Relaxed structures from a DFT study of these cases:
- Si on Ga's site with added H near the interface of amorphous Al2O3 on amorphous InGaZnO4
- Si on Ga's site near the interface of amorphous Al2O3 on amorphous InGaZnO4

They can include metastable forms and reference structures, such as a clean host or a free molecule. Learned potentials proposed many of the starting structures, and made any amorphous part.

A periodic cell (Al52Ga19HIn20O158SiZn20, charge +2), relaxed in HSE06:
271
Lattice="11 0 0 0 11 0 0 0 25.6374" pbc="T T T"
O 7.563 9.467 0.21
O 0.238 9.895 0.213
Ga 8.295 3.745 0.294
In 2.577 3.948 0.498
O 5.676 7.192 0.619
Zn 6.913 0.23 0.667
Zn 3.517 0.549 0.656
In 9.388 9.066 1.033
Ga 5.677 5.311 1.052
O 8.982 5.311 1.073
In 10.95 6.122 1.139
In 3.564 7.519 1.052
O 1.379 7.706 1.11
O 5.824 3.221 1.166
O 3.827 5.394 1.3
O 9.065 2.665 1.605
Zn 10.975 2.874 1.596
O 3.309 9.836 1.608
O 0.373 0.942 1.712
O 3.045 2.199 1.65
Zn 1.431 9.645 1.805
O 0.915 4.451 2.178
O 5.813 0.293 2.351
O 9.629 7.533 2.504
O 8.766 10.57 2.465
Ga 5.785 2.118 2.565
O 6.371 5.574 2.839
Zn 8.434 5.797 2.914
Ga 10.333 0.293 3.06
O 4.284 7.711 3.053
Ga 2.829 2.02 3.445
Zn 8.837 2.861 3.501
O 0.373 9.724 3.472
In 4.231 9.891 3.482
O 1.022 6.694 3.683
O 7.132 2.094 3.833
O 4.582 2.685 3.887
Zn 4.964 4.696 3.935
Ga 10.72 7.972 3.928
Ga 1.313 4.863 3.963
In 7.338 10.915 4.105
O 2.9 0.381 4.229
O 9.334 4.543 4.244
Zn 2.846 7.106 4.185
In 6.011 7.337 4.248
O 1.638 3.013 4.391
O 5.984 9.394 4.437
O 10.102 1.452 4.476
O 3.189 5.189 4.57
O 7.888 6.89 4.975
Zn 1.541 10.179 5.019
O 2.888 8.814 5.066
Ga 5.73 2.45 5.472
O 6.158 4.261 5.508
O 8.697 10.081 5.489
Zn 0.123 2.957 5.668
O 10.609 8.126 5.725
O 6.556 0.908 5.934
O 0.842 4.925 5.906
In 8.301 5.011 5.938
O 5.043 6.854 6.086
In 2.772 4.072 6.366
In 9.749 0.54 6.454
In 8.63 8.22 6.51
O 4.169 2.429 6.619
Zn 0.265 6.569 6.723
O 0.793 10.743 6.738
In 3.808 8.305 6.835
Zn 2.763 0.962 6.987
O 9.756 2.604 7.048
O 1.526 2.564 7.209
Zn 5.702 5.387 7.235
O 4.113 10.416 7.201
O 9.374 6.326 7.37
O 1.695 7.699 7.646
In 6.397 10.807 7.617
O 7.456 4.409 7.743
O 7.061 8.801 7.764
Ga 0.819 9.323 7.939
O 8.447 0.426 8.133
O 3.997 4.575 8.073
In 8.095 2.553 8.524
Ga 4.412 2.656 8.562
O 6.091 1.908 8.696
O 10.155 9.081 8.719
In 0.209 3.061 8.78
O 4.126 8.319 8.9
Zn 8.509 5.522 9.015
O 3.321 1.157 9.065
Ga 3.873 10.243 9.08
O 5.974 6.074 9.236
O 1.985 9.795 9.384
In 6.199 8.123 9.524
O 10.946 1.175 9.616
Zn 2.297 7.668 9.641
O 9.42 3.802 9.666
O 5.682 10.373 9.656
Ga 4.476 5.241 9.828
O 1.593 4.008 10.033
In 9.401 10.896 9.954
Zn 1.669 0.602 10.06
Ga 10.021 7.907 10.197
O 8.394 7.021 10.287
O 4.413 3.458 10.367
Zn 6.161 1.139 10.542
O 0.585 6.982 10.484
O 8.106 1.442 10.592
O 3.55 6.548 10.821
Ga 2.773 3.131 11.216
O 9.816 9.39 11.345
O 5.512 8.383 11.566
O 2.18 1.464 11.722
In 0.946 5.293 11.668
In 9.164 2.777 11.765
Si 4.535 7.154 12.035
O 3.292 10.016 12.015
H 3.028 10.961 12.038
Zn 7.652 6.286 12.06
O 5.374 1.038 12.266
O 10.93 3.582 12.345
O 8.144 4.49 12.44
O 5.57 5.981 12.395
O 2.743 4.396 12.53
Zn 5.241 10.115 12.518
O 10.117 0.995 12.84
Ga 0.917 1.293 13.074
Ga 9.877 9.026 13.142
O 8.357 7.815 13.211
O 3.558 7.58 13.266
Ga 2.299 9.165 13.364
Zn 4.36 4.714 13.452
O 0.6 8.285 13.473
Ga 5.992 1.934 13.698
O 0.301 5.658 13.66
O 7.827 2.129 13.786
O 1.513 10.783 13.963
O 5.887 3.73 14.05
Al 7.759 4.012 14.086
Al 0.029 3.985 14.156
O 6.358 10.051 14.183
O 1.023 2.53 14.364
Ga 7.182 8.439 14.428
Al 0.553 6.987 14.71
O 9.462 9.866 14.714
In 9.326 1.024 14.839
O 9.41 3.745 14.917
O 7.487 5.574 15.042
O 3.129 9.204 15.087
O 4.153 5.693 15.277
Al 3.73 7.508 15.283
O 5.728 7.559 15.339
O 5.33 1.389 15.384
O 2.04 6.756 15.554
Al 1.996 10.451 15.674
O 3.116 3.408 15.821
Al 5.842 5.654 15.819
O 10.182 7.246 15.8
Al 6.194 10.9 15.753
O 0.703 4.284 16.046
Al 2.482 5.053 16.048
Al 1.444 2.531 16.097
Al 8.614 6.43 16.157
O 8.038 8.244 16.222
O 7.838 0.281 16.272
O 2.301 1.016 16.319
Al 9.861 8.992 16.269
Al 4.62 2.73 16.407
O 0.532 9.66 16.357
O 10.55 1.848 16.491
Al 9.774 3.502 16.715
O 5.753 4.087 16.773
O 5.521 9.717 16.85
Al 6.394 8.128 17.041
O 8.922 5.075 17.241
O 8.052 2.772 17.295
O 3.976 7.649 17.314
O 6.718 6.33 17.391
Al 7.259 4.287 17.676
O 2.743 10.164 17.672
Al 7.89 1.121 17.825
O 2.512 5.237 17.816
O 4.325 1.934 17.936
Al 4.177 9.301 17.891
Al 2.667 1.068 18.148
O 1.559 2.581 18.054
Al 1.03 9.587 18.058
Al 2.744 6.868 18.365
O 10.108 9.075 18.365
O 10.334 3.482 18.506
O 1.364 7.945 18.536
Al 10.901 1.765 18.644
Al 1.17 4.298 18.628
O 6.475 0.493 18.662
O 0.867 0.18 18.817
O 9.334 0.788 18.761
O 6.742 8.437 18.756
O 0.123 5.724 18.855
Al 9.472 5.017 19.212
Al 7.217 6.727 19.21
Al 10.704 7.401 19.233
O 8.958 6.819 19.286
O 7.463 4.733 19.372
Al 5.122 1.488 19.488
O 4.549 9.321 19.648
Al 9.473 10.259 19.615
Al 6.372 9.936 19.823
O 3.352 0.861 19.872
O 3.457 6.722 19.963
O 1.878 4.237 20.331
O 0.465 1.891 20.433
O 5.937 6.36 20.381
O 5.983 2.783 20.46
O 8.002 10.134 20.495
Al 0.97 0.171 20.705
Al 6.131 4.595 20.829
Al 4.846 7.742 20.774
O 2.069 9.74 20.825
O 5.567 0.332 20.891
O 9.769 4.703 20.936
O 0.112 7.463 20.954
O 10.46 10.293 21.027
Al 3.753 10.452 20.959
Al 2.942 5.458 21.077
Al 1.289 2.992 21.465
O 6.202 8.771 21.455
O 4.36 4.543 21.651
Al 6.596 1.649 21.828
Al 0.049 5.778 21.804
Al 1.655 8.163 21.761
O 3.604 8.249 22.005
O 1.81 6.28 22.148
Al 7.589 9.611 22.138
O 8.255 2.338 22.242
O 7.179 4.841 22.316
Al 8.868 4.195 22.392
O 0.975 0.435 22.509
O 2.667 2.434 22.496
O 0.432 3.975 22.621
Al 10.593 10.213 22.844
O 3.849 10.929 22.754
Al 4.122 3.334 22.924
O 6.987 0.098 23
O 9.056 9.064 22.974
O 5.589 2.366 23.129
O 9.774 5.939 23.067
Al 2.437 0.83 23.294
O 0.75 8.833 23.253
O 5.027 6.458 23.569
Al 4.139 7.921 23.633
Al 6.569 5.76 23.712
Al 5.34 10.845 23.728
Al 9.272 7.452 23.755
Al 8.693 1.719 23.86
O 9.979 0.516 24.152
O 9.308 3.54 24.189
O 7.574 7.165 24.182
O 5.355 9.136 24.231
Al 0.098 3.912 24.316
O 4.047 3.46 24.685
O 2.82 8.057 24.758
O 2.115 0.51 24.95
Al 5.703 2.634 25.023
Al 1.027 8.384 24.996
O 6.681 4.616 25.103
O 5.186 0.803 25.23
O 7.493 1.958 25.168
O 0.997 5.109 25.214
O 10.26 7.645 25.215
Al 6.545 8.223 25.176
O 0.554 2.547 25.318
Al 0.408 0.724 25.475
